Relaxed structures from a DFT study of W substituting for Si at the (114)[1-10] symmetric tilt grain boundary in C11b WSi2

They can include metastable forms and reference structures, such as a clean host or a free molecule. Learned potentials proposed many of the starting structures, and made any amorphous part.

A slab (Si95W49), relaxed in r2SCAN with the first 24 atoms held:
144
Lattice="6.8128 -5.9878 0 6.8128 5.9878 0 0 0 37.21" pbc="T T F"
Si 1.984 0.124 16.901
Si 6.526 0.124 16.901
Si 11.068 0.124 16.901
Si 6.538 -2.527 17.208
Si 4.267 3.461 17.208
Si 8.809 3.461 17.208
W 6.48 -5.102 17.763
W 4.209 0.886 17.763
W 8.751 0.886 17.763
Si 4.564 -1.54 18.155
Si 9.106 -1.54 18.155
Si 6.835 4.448 18.155
Si 7.688 -3.392 19.041
Si 5.416 2.596 19.041
Si 9.958 2.596 19.041
W 2.389 -0.975 19.374
W 6.931 -0.975 19.374
W 11.473 -0.975 19.374
Si 2.749 1.519 19.88
Si 7.291 1.519 19.88
Si 11.833 1.519 19.88
Si 4.812 -1.76 20.519
Si 9.355 -1.76 20.519
Si 7.083 4.228 20.519
Si 6.554 -5.511 6.497
Si 4.283 0.477 6.497
Si 8.825 0.477 6.497
W 2.011 0.801 7.522
W 6.553 0.801 7.522
W 11.095 0.801 7.522
Si 1.989 -1.67 7.927
Si 6.531 -1.67 7.927
Si 11.073 -1.67 7.927
Si 6.547 -4.018 8.268
Si 4.276 1.97 8.268
Si 8.818 1.97 8.268
W 4.268 -0.77 8.922
W 8.81 -0.77 8.922
W 6.539 5.218 8.923
Si 4.272 -3.314 9.294
Si 8.814 -3.314 9.294
Si 6.543 2.674 9.294
Si 1.999 0.069 9.887
Si 6.541 0.069 9.887
Si 11.082 0.069 9.887
W 6.542 -2.485 10.414
W 4.271 3.503 10.414
W 8.813 3.503 10.414
Si 6.541 -5.044 10.833
Si 4.27 0.944 10.833
Si 8.812 0.944 10.833
Si 4.27 -1.641 11.351
Si 8.812 -1.641 11.351
Si 6.541 4.347 11.351
W 8.813 -4.191 11.864
W 6.542 1.796 11.864
W 11.084 1.796 11.864
Si 1.999 -0.769 12.36
Si 6.541 -0.769 12.36
Si 11.083 -0.769 12.36
Si 6.542 -3.347 12.845
Si 4.271 2.641 12.845
Si 8.812 2.641 12.845
W 4.27 0.079 13.333
W 8.812 0.079 13.333
W 13.354 0.079 13.333
Si 4.269 -2.494 13.857
Si 8.811 -2.494 13.857
Si 6.54 3.494 13.857
Si 2 0.923 14.329
Si 6.542 0.923 14.329
Si 11.084 0.923 14.329
W 1.998 -1.629 14.84
W 6.54 -1.629 14.84
W 11.082 -1.629 14.84
Si 6.549 -4.224 15.323
Si 4.278 1.764 15.323
Si 8.82 1.764 15.323
Si 4.258 -0.766 15.773
Si 8.8 -0.766 15.773
Si 6.529 5.222 15.773
W 4.295 -3.345 16.298
W 8.837 -3.345 16.298
W 6.566 2.643 16.298
W 7.212 -5.22 20.919
W 4.94 0.769 20.924
W 9.483 0.769 20.924
Si 7.104 -2.66 21.401
Si 4.834 3.328 21.409
Si 9.376 3.328 21.409
Si 2.624 -0.077 21.881
Si 7.167 -0.076 21.88
Si 11.708 -0.078 21.881
W 4.873 -3.504 22.368
W 9.412 -3.504 22.367
W 7.143 2.485 22.369
Si 4.886 -0.911 22.921
Si 9.433 -0.911 22.921
Si 7.16 5.07 22.922
Si 7.147 -4.362 23.348
Si 4.877 1.637 23.367
Si 9.419 1.637 23.367
W 2.618 -1.786 23.862
W 7.162 -1.788 23.855
W 4.893 4.202 23.862
Si 2.609 0.774 24.381
Si 7.154 0.776 24.377
Si 11.7 0.775 24.381
Si 4.881 -2.631 24.85
Si 9.435 -2.631 24.849
Si 7.158 3.338 24.856
W 4.878 -0.059 25.347
W 9.436 -0.059 25.348
W 0.344 -0.078 25.355
Si 7.156 -3.544 25.778
Si 4.879 2.489 25.879
Si 9.436 2.489 25.879
Si 2.617 -0.913 26.39
Si 7.157 -0.883 26.365
Si 11.697 -0.912 26.391
W 2.61 1.655 26.824
W 7.158 1.658 26.805
W 11.707 1.656 26.823
Si 4.881 -1.779 27.315
Si 9.436 -1.779 27.315
Si 7.158 4.194 27.334
Si 7.158 -5.194 27.918
Si 4.955 0.82 27.947
Si 9.36 0.821 27.948
W 7.158 -2.662 28.195
W 4.887 3.365 28.301
W 9.428 3.365 28.301
Si 2.615 0.093 28.935
Si 11.703 0.094 28.937
Si 7.158 0.133 29.312
Si 7.16 2.463 29.29
Si 4.95 -3.521 29.368
Si 9.365 -3.522 29.371
W 4.909 -1.054 29.686
W 9.407 -1.054 29.687
W 7.159 4.929 29.706
W 7.161 -2.137 30.553
Si 2.638 -1.389 30.714
Si 11.68 -1.394 30.712
